Relaxed point defects in OsW8Si18 (I4/mmm)

Each is one defect in a periodic cell, named by the atoms that it adds and removes. Nearby atoms may have rearranged, and its site needn't be the most stable one. Unless it was free, the lattice is the bulk crystal's, which may come from another functional.

One interstitial H atom (HOs2Si36W16), relaxed in r2SCAN with the lattice free:
55
Lattice="0 0 7.7979 0 -9.6446 0 9.6471 0 0" pbc="T T T"
Si 1.604 -8.028 1.274
Si 4.813 -8.018 1.304
Si 8.022 -8.028 1.274
Si 1.59 -4.823 1.285
Si 4.813 -4.823 1.272
Si 8.036 -4.823 1.285
Si 1.604 -1.618 1.274
Si 4.813 -1.627 1.304
Si 8.022 -1.618 1.274
Si 3.194 -6.436 2.597
Si 6.432 -6.436 2.597
Si 9.637 -6.433 2.582
Si 3.194 -3.21 2.597
Si 6.432 -3.21 2.597
Si 9.637 -3.212 2.582
Si 3.205 -0.001 2.589
Si 6.421 -0.001 2.589
Si 9.637 -0.001 2.598
W 1.586 -8.045 3.883
W 4.813 -8.044 3.891
W 8.04 -8.045 3.883
W 1.58 -4.823 3.88
Os 4.813 -4.823 3.879
W 8.046 -4.823 3.88
W 1.586 -1.601 3.883
W 4.813 -1.602 3.891
W 8.04 -1.601 3.883
Si 3.175 -6.423 5.158
Si 6.451 -6.423 5.158
Si 9.637 -6.432 5.182
Si 3.175 -3.222 5.158
Si 6.451 -3.222 5.158
Si 9.637 -3.214 5.182
Si 3.184 -0.001 5.172
Si 6.442 -0.001 5.172
Si 9.637 -0.001 5.168
Si 4.813 -7.894 6.439
Si 4.813 -1.751 6.439
Si 1.602 -8.03 6.495
Si 8.024 -8.03 6.495
Si 1.592 -4.823 6.486
Si 4.813 -4.823 6.494
Si 8.034 -4.823 6.486
Si 1.602 -1.615 6.495
Si 8.024 -1.615 6.495
H 4.813 -0.001 6.932
W 3.215 -6.42 7.782
W 6.412 -6.42 7.782
W 9.637 -6.43 7.783
W 3.215 -3.226 7.782
W 6.412 -3.226 7.782
W 9.637 -3.216 7.783
W 3.204 -0.001 7.789
W 6.422 -0.001 7.789
Os 9.637 -0.001 7.785
